Relaxed structures from a DFT study of interstitial N at the coincidence interface of tetragonal MoSi2(110) with N-terminated wurtzite AlN(000-1)

They can include metastable forms and reference structures, such as a clean host or a free molecule. Learned potentials proposed many of the starting structures, and made any amorphous part.

A slab (Al36Mo27N37Si54, net moment 3.1 μB), relaxed in r2SCAN with the first 30 atoms held:
154
Lattice="9.0347 0 0 4.4959 7.8367 0 0 0 37.78" pbc="T T F"
N 1.298 1.207 13.974
N 8.833 3.816 14.021
N 7.306 6.453 14.024
N 4.281 1.218 14.091
N 7.326 1.229 14.098
N 2.79 3.796 14.084
N 5.795 3.817 14.109
N 4.314 6.432 14.093
N 10.301 6.428 14.138
Al 2.757 0.34 14.695
Al 8.858 0.356 14.735
Al 10.304 2.911 14.682
Al 5.811 0.359 14.801
Al 4.296 2.95 14.805
Al 7.338 2.995 14.759
Al 8.756 5.531 14.757
Al 5.85 5.563 14.759
Al 11.84 5.551 14.793
Si 12.154 7.495 17.202
Mo 0.936 0.997 17.265
Si 7.702 2.291 17.278
Si 9.954 3.616 17.256
Mo 7.682 4.904 17.3
Si 5.426 6.222 17.276
Si 9.951 6.218 17.268
Si 7.698 7.517 17.259
Mo 5.437 1.001 17.413
Si 3.211 2.314 17.371
Si 5.39 3.575 17.36
Mo 3.178 4.898 17.41
N 4.303 2.951 4.354
N 4.303 2.95 5.449
N 2.803 0.365 6.567
N 5.822 0.361 6.558
N 7.292 2.934 6.563
N 10.348 2.937 6.568
N 5.775 5.553 6.564
N 11.846 5.559 6.557
N 8.826 0.339 6.794
N 8.812 5.563 6.759
Al 8.818 3.741 7.033
Al 7.234 6.476 7.033
Al 10.389 6.477 7.041
Al 1.349 1.241 7.086
Al 7.268 1.24 7.094
Al 4.293 6.375 7.094
Al 4.315 0.922 7.207
Al 2.548 3.973 7.208
Al 6.059 3.968 7.21
N 4.316 1.234 9.041
N 2.819 3.818 9.041
N 5.788 3.812 9.042
N 8.814 3.826 9.025
N 7.306 6.43 9.024
N 10.321 6.438 9.031
N 1.292 1.208 9.051
N 7.316 1.21 9.056
N 4.291 6.432 9.056
Al 2.794 0.332 9.616
Al 8.819 0.335 9.629
Al 7.323 2.941 9.639
Al 10.314 2.946 9.616
Al 5.797 5.577 9.638
Al 8.816 5.566 9.616
Al 5.83 0.33 9.657
Al 4.303 2.952 9.678
Al 11.823 5.582 9.656
N 2.816 0.341 11.523
N 10.332 2.96 11.523
N 8.82 5.569 11.54
N 5.811 0.336 11.581
N 8.813 0.332 11.551
N 4.303 2.951 11.57
N 7.305 2.953 11.555
N 5.799 5.555 11.555
N 11.819 5.563 11.58
Al 1.296 1.209 12.082
Al 8.822 3.828 12.125
Al 7.312 6.437 12.128
Al 4.304 1.209 12.176
Al 7.321 1.215 12.179
Al 2.792 3.82 12.171
Al 5.806 3.823 12.182
Al 4.298 6.434 12.176
Al 10.308 6.431 12.206
Si 4.324 0.338 19.538
Si 8.853 0.346 19.479
Si 2.036 1.631 19.532
Si 6.563 1.636 19.538
Mo 8.827 2.947 19.544
Si 6.576 4.261 19.535
Si 11.089 4.259 19.536
Si 4.293 5.555 19.536
Si 8.804 5.551 19.501
Mo 6.557 6.867 19.544
Mo 4.306 2.945 19.615
Mo 11.078 6.868 19.568
Mo 0.925 0.985 21.811
Mo 5.445 0.986 21.831
Si 3.189 2.296 21.811
Si 7.713 2.298 21.796
Si 5.433 3.596 21.816
Si 9.942 3.594 21.798
Mo 3.177 4.907 21.829
Mo 7.697 4.906 21.818
Si 5.445 6.221 21.8
Si 9.96 6.218 21.794
Si 7.674 7.508 21.803
Si 12.192 7.51 21.791
Si 4.328 0.337 24.076
Si 8.844 0.333 24.057
Si 2.043 1.627 24.058
Si 6.561 1.63 24.066
Mo 4.311 2.949 24.078
Mo 8.833 2.939 24.078
Si 6.587 4.264 24.073
Si 11.093 4.258 24.06
Si 4.295 5.555 24.069
Si 8.812 5.554 24.071
Mo 6.558 6.867 24.084
Mo 11.075 6.86 24.081
Mo 0.926 0.968 26.341
Mo 5.442 0.987 26.336
Si 3.186 2.291 26.302
Si 7.705 2.292 26.323
Si 5.445 3.602 26.305
Si 9.943 3.59 26.327
Mo 3.186 4.902 26.348
Mo 7.693 4.91 26.336
Si 12.196 7.514 26.322
Si 5.458 6.21 26.362
Si 9.951 6.214 26.358
Si 7.676 7.502 26.385
Si 2.066 1.649 28.529
Mo 4.277 2.944 28.523
Mo 8.846 2.957 28.525
Mo 11.084 6.902 28.538
Si 4.383 0.25 28.648
Si 8.842 0.393 28.584
Si 6.507 1.727 28.597
Si 6.644 4.209 28.607
Si 11.017 4.322 28.573
Si 4.335 5.451 28.564
Si 8.821 5.562 28.732
Mo 6.561 6.83 28.666
Si 7.502 1.196 30.649
Si 3.541 1.27 30.62
Mo 4.073 6.723 30.614
Mo 1.008 1.327 30.726
Mo 3.294 3.774 30.669
Si 9.708 3.78 30.827
Si 5.725 4.83 30.772
Si 10.809 5.869 30.842
Si 6.586 6.974 31.285

A slab (Al36Mo27N36Si54, net moment 6.1 μB), relaxed in r2SCAN with the first 30 atoms held:
153
Lattice="9.0347 0 0 4.4959 7.8367 0 0 0 37.78" pbc="T T F"
N 1.298 1.207 13.974
N 8.833 3.816 14.021
N 7.306 6.453 14.024
N 4.281 1.218 14.091
N 7.326 1.229 14.098
N 2.79 3.796 14.084
N 5.795 3.817 14.109
N 4.314 6.432 14.093
N 10.301 6.428 14.138
Al 2.757 0.34 14.695
Al 8.858 0.356 14.735
Al 10.304 2.911 14.682
Al 5.811 0.359 14.801
Al 4.296 2.95 14.805
Al 7.338 2.995 14.759
Al 8.756 5.531 14.757
Al 5.85 5.563 14.759
Al 11.84 5.551 14.793
Si 12.154 7.495 17.202
Mo 0.936 0.997 17.265
Si 7.702 2.291 17.278
Si 9.954 3.616 17.256
Mo 7.682 4.904 17.3
Si 5.426 6.222 17.276
Si 9.951 6.218 17.268
Si 7.698 7.517 17.259
Mo 5.437 1.001 17.413
Si 3.211 2.314 17.371
Si 5.39 3.575 17.36
Mo 3.178 4.898 17.41
N 8.823 0.337 6.507
N 4.301 2.951 6.5
N 8.815 5.565 6.504
N 5.814 0.338 6.748
N 7.312 2.95 6.75
N 5.799 5.563 6.75
N 11.822 5.563 6.749
N 2.803 0.339 6.754
N 10.325 2.951 6.755
Al 1.224 1.168 7.099
Al 7.389 1.169 7.105
Al 4.311 1.294 7.101
Al 2.869 3.783 7.101
Al 5.735 3.781 7.102
Al 8.817 3.906 7.099
Al 7.377 6.392 7.098
Al 10.248 6.395 7.106
Al 4.292 6.516 7.105
N 1.297 1.211 9.04
N 4.316 1.21 9.041
N 7.313 1.212 9.045
N 2.799 3.83 9.042
N 5.809 3.824 9.041
N 8.815 3.822 9.04
N 4.292 6.429 9.045
N 7.303 6.433 9.039
N 10.324 6.44 9.047
Al 2.809 0.339 9.621
Al 8.82 0.336 9.63
Al 4.304 2.952 9.64
Al 7.31 2.951 9.641
Al 10.328 2.956 9.621
Al 5.799 5.561 9.641
Al 8.816 5.566 9.633
Al 5.815 0.337 9.659
Al 11.822 5.566 9.658
N 2.812 0.34 11.526
N 8.813 0.332 11.543
N 10.33 2.958 11.526
N 8.819 5.568 11.543
N 5.814 0.336 11.583
N 4.303 2.951 11.556
N 7.306 2.951 11.557
N 5.797 5.558 11.556
N 11.819 5.566 11.582
Al 1.296 1.209 12.088
Al 8.822 3.825 12.13
Al 7.308 6.438 12.132
Al 4.304 1.213 12.171
Al 7.32 1.215 12.182
Al 2.796 3.818 12.166
Al 5.803 3.821 12.177
Al 4.298 6.434 12.18
Al 10.311 6.432 12.21
Si 4.323 0.34 19.538
Si 8.851 0.348 19.479
Si 2.035 1.633 19.532
Si 6.562 1.638 19.538
Mo 8.826 2.949 19.544
Si 6.575 4.263 19.535
Si 11.087 4.261 19.536
Si 4.292 5.557 19.536
Si 8.802 5.553 19.501
Mo 6.556 6.868 19.544
Mo 4.304 2.947 19.615
Mo 11.077 6.87 19.569
Mo 0.923 0.989 21.811
Mo 5.443 0.989 21.831
Si 3.186 2.299 21.811
Si 7.711 2.302 21.796
Si 5.43 3.6 21.816
Si 9.94 3.597 21.798
Mo 3.175 4.911 21.829
Mo 7.695 4.91 21.818
Si 5.442 6.224 21.801
Si 9.958 6.222 21.794
Si 7.671 7.511 21.804
Si 12.189 7.514 21.791
Si 4.325 0.341 24.076
Si 8.841 0.338 24.057
Si 2.04 1.631 24.058
Si 6.558 1.635 24.066
Mo 8.83 2.944 24.078
Mo 4.308 2.954 24.078
Si 6.585 4.268 24.073
Si 11.09 4.263 24.06
Si 4.292 5.559 24.07
Si 8.809 5.558 24.071
Mo 6.555 6.871 24.085
Mo 11.072 6.864 24.081
Mo 0.923 0.972 26.341
Mo 5.439 0.991 26.336
Si 3.183 2.295 26.302
Si 7.702 2.296 26.324
Si 5.442 3.606 26.305
Si 9.94 3.594 26.328
Mo 3.183 4.906 26.348
Mo 7.69 4.914 26.337
Si 12.193 7.518 26.322
Si 5.455 6.214 26.362
Si 9.947 6.218 26.359
Si 7.673 7.506 26.385
Si 2.063 1.653 28.528
Mo 4.274 2.948 28.524
Mo 8.844 2.961 28.526
Mo 11.081 6.906 28.538
Si 4.38 0.254 28.649
Si 8.839 0.397 28.584
Si 6.504 1.73 28.597
Si 6.641 4.213 28.606
Si 11.014 4.326 28.574
Si 4.331 5.456 28.564
Si 8.818 5.566 28.732
Mo 6.559 6.834 28.666
Si 7.497 1.198 30.65
Si 3.538 1.274 30.622
Mo 4.071 6.728 30.615
Mo 1.005 1.333 30.726
Mo 3.29 3.777 30.669
Si 9.705 3.785 30.827
Si 5.721 4.835 30.77
Si 10.806 5.874 30.841
Si 6.584 6.979 31.285

A slab (Al36Mo27N37Si54, net moment 6.1 μB), relaxed in r2SCAN with the first 30 atoms held:
154
Lattice="9.0347 0 0 4.4959 7.8367 0 0 0 37.78" pbc="T T F"
N 1.298 1.207 13.974
N 8.833 3.816 14.021
N 7.306 6.453 14.024
N 4.281 1.218 14.091
N 7.326 1.229 14.098
N 2.79 3.796 14.084
N 5.795 3.817 14.109
N 4.314 6.432 14.093
N 10.301 6.428 14.138
Al 2.757 0.34 14.695
Al 8.858 0.356 14.735
Al 10.304 2.911 14.682
Al 5.811 0.359 14.801
Al 4.296 2.95 14.805
Al 7.338 2.995 14.759
Al 8.756 5.531 14.757
Al 5.85 5.563 14.759
Al 11.84 5.551 14.793
Si 12.154 7.495 17.202
Mo 0.936 0.997 17.265
Si 7.702 2.291 17.278
Si 9.954 3.616 17.256
Mo 7.682 4.904 17.3
Si 5.426 6.222 17.276
Si 9.951 6.218 17.268
Si 7.698 7.517 17.259
Mo 5.437 1.001 17.413
Si 3.211 2.314 17.371
Si 5.39 3.575 17.36
Mo 3.178 4.898 17.41
N 5.815 0.337 6.499
N 10.325 2.952 6.505
N 5.798 5.564 6.502
N 4.301 2.95 6.748
N 7.311 2.95 6.75
N 11.822 5.565 6.749
N 2.804 0.339 6.754
N 8.824 0.337 6.755
N 8.813 5.565 6.752
Al 4.383 1.169 7.102
Al 7.246 1.169 7.107
Al 1.295 1.293 7.095
Al 2.726 3.784 7.099
Al 8.888 3.782 7.097
Al 5.806 3.906 7.101
Al 4.364 6.392 7.106
Al 7.234 6.392 7.099
Al 10.318 6.52 7.108
N 1.294 1.206 9.038
N 4.314 1.214 9.042
N 7.317 1.212 9.046
N 2.803 3.83 9.041
N 5.807 3.82 9.04
N 8.812 3.826 9.038
N 4.29 6.433 9.046
N 7.308 6.433 9.039
N 10.322 6.437 9.047
Al 2.809 0.339 9.621
Al 8.82 0.335 9.634
Al 4.304 2.952 9.643
Al 7.31 2.951 9.641
Al 10.327 2.956 9.615
Al 5.799 5.561 9.637
Al 8.817 5.567 9.637
Al 5.815 0.338 9.658
Al 11.822 5.565 9.658
N 2.812 0.34 11.526
N 8.813 0.332 11.546
N 10.33 2.957 11.522
N 8.819 5.568 11.546
N 5.814 0.336 11.581
N 4.303 2.951 11.559
N 7.306 2.951 11.557
N 5.797 5.558 11.554
N 11.819 5.565 11.582
Al 1.296 1.209 12.087
Al 8.822 3.825 12.13
Al 7.309 6.438 12.132
Al 4.303 1.213 12.171
Al 7.32 1.215 12.183
Al 2.796 3.818 12.166
Al 5.803 3.821 12.177
Al 4.298 6.434 12.18
Al 10.311 6.432 12.21
Si 4.323 0.341 19.539
Si 8.851 0.348 19.48
Si 2.035 1.633 19.533
Si 6.562 1.638 19.539
Mo 8.826 2.95 19.542
Si 6.575 4.263 19.536
Si 11.088 4.262 19.537
Si 4.293 5.558 19.537
Si 8.803 5.553 19.502
Mo 6.557 6.869 19.543
Mo 4.305 2.948 19.614
Mo 11.078 6.871 19.567
Mo 0.922 0.99 21.809
Mo 5.442 0.989 21.829
Si 3.188 2.3 21.816
Si 7.709 2.301 21.795
Si 5.43 3.599 21.817
Si 9.94 3.598 21.797
Mo 3.175 4.911 21.826
Mo 7.695 4.91 21.814
Si 5.442 6.225 21.801
Si 9.958 6.223 21.798
Si 7.673 7.513 21.804
Si 12.19 7.514 21.794
Si 4.326 0.341 24.081
Si 8.84 0.339 24.063
Si 2.041 1.635 24.063
Si 6.553 1.632 24.069
Mo 8.824 2.945 24.064
Mo 4.309 2.951 24.083
Si 6.576 4.266 24.067
Si 11.093 4.264 24.058
Si 4.295 5.561 24.067
Si 8.805 5.56 24.075
Mo 6.557 6.873 24.073
Mo 11.072 6.866 24.082
Mo 0.926 0.979 26.32
Si 3.196 2.296 26.326
Si 7.689 2.295 26.302
Si 9.935 3.601 26.293
Mo 3.187 4.911 26.337
Mo 7.682 4.928 26.317
Si 5.447 6.226 26.34
Mo 5.442 0.993 26.36
Si 5.44 3.601 26.356
Si 9.959 6.226 26.357
Si 7.675 7.528 26.383
Si 12.192 7.521 26.359
Mo 8.837 2.979 28.438
Si 2.04 1.692 28.539
Si 11.014 4.267 28.491
Si 8.828 0.415 28.61
Si 6.547 1.691 28.641
Mo 4.303 2.965 28.577
Si 4.341 5.513 28.558
Si 8.772 5.568 28.598
Mo 6.556 6.888 28.609
Mo 11.1 6.854 28.623
Si 4.378 0.267 28.726
Si 6.641 4.234 28.68
Si 3.482 1.555 30.637
Si 9.648 3.743 30.646
Mo 0.934 1.264 30.716
Mo 2.909 4.542 30.694
Mo 4.338 6.717 30.723
Si 7.383 1.002 30.843
Si 5.535 4.344 30.77
N 4.354 3.042 30.913
Si 6.971 7.149 31.076
Si 10.807 6.766 31.161

A slab (Al36Mo27N37Si54, net moment 6.1 μB), relaxed in r2SCAN with the first 30 atoms held:
154
Lattice="9.0347 0 0 4.4959 7.8367 0 0 0 37.78" pbc="T T F"
N 1.298 1.207 13.974
N 8.833 3.816 14.021
N 7.306 6.453 14.024
N 4.281 1.218 14.091
N 7.326 1.229 14.098
N 2.79 3.796 14.084
N 5.795 3.817 14.109
N 4.314 6.432 14.093
N 10.301 6.428 14.138
Al 2.757 0.34 14.695
Al 8.858 0.356 14.735
Al 10.304 2.911 14.682
Al 5.811 0.359 14.801
Al 4.296 2.95 14.805
Al 7.338 2.995 14.759
Al 8.756 5.531 14.757
Al 5.85 5.563 14.759
Al 11.84 5.551 14.793
Si 12.154 7.495 17.202
Mo 0.936 0.997 17.265
Si 7.702 2.291 17.278
Si 9.954 3.616 17.256
Mo 7.682 4.904 17.3
Si 5.426 6.222 17.276
Si 9.951 6.218 17.268
Si 7.698 7.517 17.259
Mo 5.437 1.001 17.413
Si 3.211 2.314 17.371
Si 5.39 3.575 17.36
Mo 3.178 4.898 17.41
N 5.815 0.337 6.499
N 10.325 2.952 6.505
N 5.798 5.564 6.501
N 4.301 2.95 6.748
N 11.822 5.565 6.749
N 2.804 0.339 6.754
N 8.823 0.337 6.755
N 7.311 2.95 6.75
N 8.813 5.565 6.752
Al 4.383 1.169 7.102
Al 7.246 1.169 7.107
Al 1.295 1.293 7.096
Al 2.726 3.784 7.1
Al 8.888 3.782 7.097
Al 5.806 3.906 7.101
Al 4.364 6.392 7.105
Al 7.233 6.392 7.099
Al 10.318 6.52 7.108
N 1.294 1.206 9.038
N 4.314 1.214 9.042
N 7.317 1.212 9.047
N 2.803 3.83 9.041
N 5.807 3.821 9.04
N 8.812 3.826 9.039
N 4.29 6.432 9.046
N 7.307 6.433 9.039
N 10.322 6.437 9.047
Al 2.809 0.339 9.621
Al 8.819 0.335 9.634
Al 4.304 2.952 9.643
Al 7.31 2.951 9.641
Al 10.327 2.956 9.615
Al 5.799 5.561 9.637
Al 8.817 5.567 9.637
Al 5.815 0.338 9.658
Al 11.822 5.565 9.658
N 2.812 0.34 11.526
N 8.813 0.332 11.546
N 10.33 2.957 11.522
N 8.819 5.568 11.546
N 5.814 0.336 11.581
N 4.303 2.951 11.559
N 7.306 2.951 11.557
N 5.797 5.557 11.553
N 11.819 5.565 11.581
Al 1.296 1.209 12.087
Al 8.822 3.825 12.129
Al 7.309 6.438 12.132
Al 4.303 1.213 12.171
Al 7.32 1.215 12.182
Al 2.796 3.818 12.166
Al 5.803 3.821 12.177
Al 4.298 6.434 12.18
Al 10.311 6.432 12.21
Si 4.324 0.342 19.538
Si 8.852 0.349 19.478
Si 2.036 1.634 19.531
Si 6.562 1.638 19.539
Mo 8.826 2.949 19.545
Si 6.575 4.263 19.535
Si 11.087 4.261 19.535
Si 4.292 5.558 19.535
Si 8.802 5.553 19.5
Mo 6.557 6.87 19.545
Mo 4.305 2.948 19.616
Mo 11.078 6.871 19.57
Mo 0.924 0.991 21.815
Mo 5.444 0.992 21.832
Si 3.188 2.301 21.817
Si 7.71 2.302 21.798
Si 5.429 3.599 21.821
Si 9.937 3.597 21.793
Mo 3.173 4.91 21.826
Mo 7.694 4.91 21.818
Si 5.443 6.225 21.795
Si 9.956 6.223 21.794
Si 7.676 7.514 21.797
Si 12.189 7.516 21.789
Si 11.084 4.257 24.046
Si 4.326 0.347 24.076
Si 8.847 0.346 24.054
Si 2.047 1.638 24.069
Si 6.555 1.638 24.079
Mo 4.309 2.956 24.093
Mo 8.822 2.95 24.078
Si 6.581 4.265 24.077
Si 4.291 5.557 24.052
Si 8.8 5.554 24.074
Mo 6.564 6.869 24.073
Mo 11.069 6.865 24.081
Mo 0.943 0.983 26.312
Si 7.718 2.299 26.338
Si 9.944 3.59 26.323
Mo 3.153 4.917 26.323
Si 5.47 6.231 26.282
Si 9.934 6.226 26.322
Si 12.193 7.524 26.303
Mo 5.442 0.991 26.36
Si 3.203 2.297 26.36
Si 5.437 3.599 26.362
Mo 7.692 4.906 26.366
Si 7.683 7.519 26.384
Si 4.349 5.583 28.331
Mo 8.907 2.905 28.527
Si 11.033 4.33 28.521
Si 8.791 0.385 28.554
Si 2.065 1.619 28.61
Si 6.562 1.667 28.565
Mo 4.365 2.976 28.617
Mo 6.471 6.916 28.57
Mo 11.053 6.885 28.6
Si 4.34 0.325 28.744
Si 8.725 5.591 28.727
Si 6.582 4.255 28.783
N 7.987 4.354 29.945
Mo 2.244 3.203 30.667
Mo 4.366 5.579 30.665
Mo 0.727 0.906 30.762
Si 10.908 5.616 30.788
Si 12.034 7.749 30.754
Si 3.475 0.957 30.921
Si 8.858 3.281 31.037
Si 6.558 6.747 31.115
Si 4.705 3.157 31.172

A slab (Al36Mo27N36Si54, net moment 6.1 μB), relaxed in r2SCAN with the first 30 atoms held:
153
Lattice="9.0347 0 0 4.4959 7.8367 0 0 0 37.78" pbc="T T F"
N 1.298 1.207 13.974
N 8.833 3.816 14.021
N 7.306 6.453 14.024
N 4.281 1.218 14.091
N 7.326 1.229 14.098
N 2.79 3.796 14.084
N 5.795 3.817 14.109
N 4.314 6.432 14.093
N 10.301 6.428 14.138
Al 2.757 0.34 14.695
Al 8.858 0.356 14.735
Al 10.304 2.911 14.682
Al 5.811 0.359 14.801
Al 4.296 2.95 14.805
Al 7.338 2.995 14.759
Al 8.756 5.531 14.757
Al 5.85 5.563 14.759
Al 11.84 5.551 14.793
Si 12.154 7.495 17.202
Mo 0.936 0.997 17.265
Si 7.702 2.291 17.278
Si 9.954 3.616 17.256
Mo 7.682 4.904 17.3
Si 5.426 6.222 17.276
Si 9.951 6.218 17.268
Si 7.698 7.517 17.259
Mo 5.437 1.001 17.413
Si 3.211 2.314 17.371
Si 5.39 3.575 17.36
Mo 3.178 4.898 17.41
N 5.815 0.337 6.5
N 10.325 2.952 6.505
N 5.798 5.563 6.503
N 4.301 2.95 6.749
N 11.822 5.565 6.749
N 2.804 0.339 6.754
N 8.823 0.337 6.755
N 7.311 2.95 6.75
N 8.813 5.565 6.752
Al 4.383 1.169 7.102
Al 7.246 1.169 7.107
Al 1.295 1.293 7.095
Al 2.726 3.784 7.099
Al 8.888 3.782 7.097
Al 5.806 3.906 7.101
Al 4.364 6.392 7.106
Al 7.233 6.392 7.099
Al 10.318 6.519 7.108
N 1.294 1.206 9.038
N 4.314 1.214 9.042
N 7.317 1.212 9.047
N 2.803 3.83 9.041
N 5.807 3.82 9.041
N 8.812 3.826 9.039
N 4.29 6.432 9.046
N 7.308 6.433 9.04
N 10.322 6.437 9.048
Al 2.809 0.339 9.621
Al 8.819 0.335 9.634
Al 4.303 2.952 9.643
Al 7.31 2.951 9.641
Al 10.327 2.956 9.615
Al 5.799 5.561 9.637
Al 8.817 5.567 9.638
Al 5.815 0.338 9.658
Al 11.822 5.565 9.658
N 2.812 0.34 11.526
N 8.813 0.332 11.546
N 10.33 2.957 11.522
N 8.819 5.568 11.546
N 5.814 0.336 11.582
N 4.303 2.951 11.559
N 7.306 2.951 11.557
N 5.797 5.557 11.554
N 11.819 5.565 11.582
Al 1.296 1.209 12.087
Al 8.822 3.825 12.13
Al 7.309 6.438 12.132
Al 4.303 1.213 12.171
Al 7.32 1.215 12.183
Al 2.796 3.818 12.166
Al 5.803 3.821 12.177
Al 4.298 6.434 12.18
Al 10.311 6.432 12.21
Si 4.324 0.341 19.538
Si 8.852 0.349 19.48
Si 2.035 1.633 19.532
Si 6.563 1.638 19.538
Mo 8.826 2.95 19.544
Si 6.575 4.263 19.535
Si 11.087 4.261 19.535
Si 4.292 5.558 19.535
Si 8.803 5.552 19.5
Mo 6.557 6.869 19.543
Mo 4.304 2.948 19.616
Mo 11.078 6.87 19.569
Mo 0.925 0.99 21.812
Mo 5.444 0.991 21.832
Si 3.188 2.299 21.817
Si 7.712 2.302 21.802
Si 5.429 3.597 21.818
Si 9.937 3.595 21.797
Mo 3.173 4.909 21.827
Mo 7.694 4.91 21.816
Si 5.444 6.226 21.795
Si 9.958 6.223 21.793
Si 7.675 7.514 21.797
Si 12.19 7.515 21.791
Si 4.332 0.346 24.074
Si 8.846 0.347 24.055
Si 2.044 1.638 24.072
Si 6.558 1.636 24.082
Mo 8.826 2.941 24.082
Mo 4.308 2.952 24.09
Si 6.58 4.26 24.065
Si 11.085 4.255 24.051
Si 4.289 5.553 24.052
Si 8.806 5.553 24.068
Mo 6.559 6.877 24.074
Mo 11.074 6.864 24.079
Si 9.939 3.595 26.345
Mo 3.153 4.915 26.32
Mo 7.7 4.905 26.321
Si 5.471 6.226 26.272
Si 9.946 6.223 26.332
Si 12.196 7.524 26.314
Mo 0.938 0.997 26.353
Mo 5.45 0.984 26.357
Si 3.201 2.293 26.358
Si 7.711 2.299 26.364
Si 5.438 3.593 26.36
Si 7.692 7.516 26.363
Si 4.367 5.548 28.324
Si 8.83 0.358 28.583
Si 2.087 1.572 28.616
Si 6.545 1.669 28.625
Mo 4.341 2.944 28.582
Mo 8.83 2.967 28.61
Si 11.03 4.317 28.563
Si 8.764 5.552 28.604
Mo 6.535 6.826 28.553
Mo 11.109 6.877 28.606
Si 4.376 0.282 28.722
Si 6.622 4.223 28.661
Mo 2.23 3.126 30.677
Mo 4.479 5.45 30.652
Mo 0.883 0.751 30.765
Si 10.982 5.549 30.772
Si 12.166 7.644 30.786
Si 3.567 0.899 30.885
Si 4.744 3.029 31.115
Si 8.76 2.953 31.076
Si 6.723 6.527 31.065

A slab (Al36Mo27N37Si54, net moment 6.1 μB), relaxed in r2SCAN with the first 30 atoms held:
154
Lattice="9.0347 0 0 4.4959 7.8367 0 0 0 37.78" pbc="T T F"
N 1.298 1.207 13.974
N 8.833 3.816 14.021
N 7.306 6.453 14.024
N 4.281 1.218 14.091
N 7.326 1.229 14.098
N 2.79 3.796 14.084
N 5.795 3.817 14.109
N 4.314 6.432 14.093
N 10.301 6.428 14.138
Al 2.757 0.34 14.695
Al 8.858 0.356 14.735
Al 10.304 2.911 14.682
Al 5.811 0.359 14.801
Al 4.296 2.95 14.805
Al 7.338 2.995 14.759
Al 8.756 5.531 14.757
Al 5.85 5.563 14.759
Al 11.84 5.551 14.793
Si 12.154 7.495 17.202
Mo 0.936 0.997 17.265
Si 7.702 2.291 17.278
Si 9.954 3.616 17.256
Mo 7.682 4.904 17.3
Si 5.426 6.222 17.276
Si 9.951 6.218 17.268
Si 7.698 7.517 17.259
Mo 5.437 1.001 17.413
Si 3.211 2.314 17.371
Si 5.39 3.575 17.36
Mo 3.178 4.898 17.41
N 5.815 0.338 6.499
N 10.325 2.952 6.505
N 5.798 5.564 6.502
N 4.301 2.95 6.749
N 7.311 2.95 6.75
N 11.822 5.565 6.749
N 2.804 0.339 6.754
N 8.824 0.337 6.755
N 8.813 5.565 6.752
Al 4.383 1.169 7.102
Al 7.246 1.169 7.107
Al 1.295 1.293 7.096
Al 2.726 3.784 7.1
Al 8.888 3.782 7.097
Al 5.806 3.906 7.101
Al 4.364 6.392 7.105
Al 7.233 6.392 7.099
Al 10.318 6.52 7.108
N 1.294 1.206 9.039
N 4.314 1.214 9.042
N 7.317 1.212 9.047
N 2.803 3.83 9.041
N 5.807 3.821 9.04
N 8.812 3.826 9.039
N 4.29 6.432 9.046
N 7.308 6.433 9.039
N 10.322 6.437 9.048
Al 2.809 0.339 9.621
Al 8.82 0.335 9.634
Al 4.304 2.952 9.643
Al 7.31 2.951 9.641
Al 10.327 2.956 9.615
Al 5.799 5.561 9.637
Al 8.817 5.567 9.637
Al 5.815 0.338 9.658
Al 11.822 5.565 9.658
N 2.812 0.34 11.526
N 8.813 0.332 11.546
N 10.33 2.957 11.522
N 8.819 5.568 11.546
N 5.814 0.336 11.581
N 4.303 2.951 11.559
N 7.306 2.951 11.557
N 5.797 5.558 11.553
N 11.819 5.566 11.581
Al 1.296 1.209 12.087
Al 8.822 3.825 12.13
Al 7.309 6.439 12.133
Al 4.303 1.213 12.171
Al 7.321 1.215 12.182
Al 2.796 3.818 12.166
Al 5.803 3.821 12.177
Al 4.298 6.434 12.18
Al 10.311 6.432 12.21
Si 4.323 0.341 19.539
Si 8.851 0.349 19.48
Si 2.034 1.634 19.533
Si 6.562 1.639 19.538
Mo 8.826 2.95 19.543
Si 6.575 4.264 19.537
Si 11.086 4.262 19.536
Si 4.292 5.559 19.536
Si 8.803 5.554 19.501
Mo 6.556 6.87 19.542
Mo 4.304 2.948 19.614
Mo 11.078 6.872 19.569
Mo 0.922 0.988 21.812
Mo 5.442 0.992 21.829
Si 3.185 2.301 21.813
Si 7.709 2.302 21.797
Si 5.43 3.6 21.816
Si 9.94 3.599 21.797
Mo 3.174 4.911 21.823
Mo 7.694 4.913 21.817
Si 5.442 6.226 21.797
Si 9.959 6.224 21.799
Si 7.673 7.514 21.801
Si 12.188 7.516 21.797
Si 4.322 0.34 24.073
Si 8.841 0.342 24.067
Si 2.042 1.638 24.061
Si 6.551 1.63 24.081
Mo 8.826 2.948 24.068
Mo 4.299 2.96 24.079
Si 6.579 4.267 24.063
Si 11.09 4.267 24.057
Si 4.292 5.563 24.058
Si 8.811 5.561 24.079
Mo 6.56 6.875 24.083
Mo 11.078 6.859 24.081
Mo 5.459 0.992 26.295
Si 3.202 2.284 26.335
Si 7.689 2.295 26.294
Si 5.434 3.6 26.316
Si 9.949 3.605 26.296
Mo 3.173 4.93 26.336
Mo 7.697 4.913 26.34
Si 5.444 6.225 26.317
Mo 0.916 0.996 26.351
Si 9.952 6.247 26.397
Si 7.686 7.524 26.385
Si 12.171 7.521 26.362
Si 8.769 0.475 28.534
Mo 4.293 2.935 28.508
Mo 8.856 2.962 28.518
Si 11.09 4.207 28.523
Si 2.144 1.552 28.577
Si 6.448 1.656 28.589
Si 6.626 4.151 28.584
Si 4.273 5.455 28.557
Si 8.732 5.717 28.616
Mo 6.488 6.819 28.568
Mo 11.079 6.905 28.702
Si 4.353 0.34 29.235
Si 9.633 4.697 30.532
Mo 4.56 6.988 30.517
Si 5.626 4.618 30.642
Mo 9.811 2.178 30.673
Mo 3.119 4.641 30.734
Si 7.451 1.087 30.779
Si 2.239 0.108 30.904
Si 3.427 2.232 30.869
N 3.93 0.527 31.017
Si 11.14 6.825 31.347
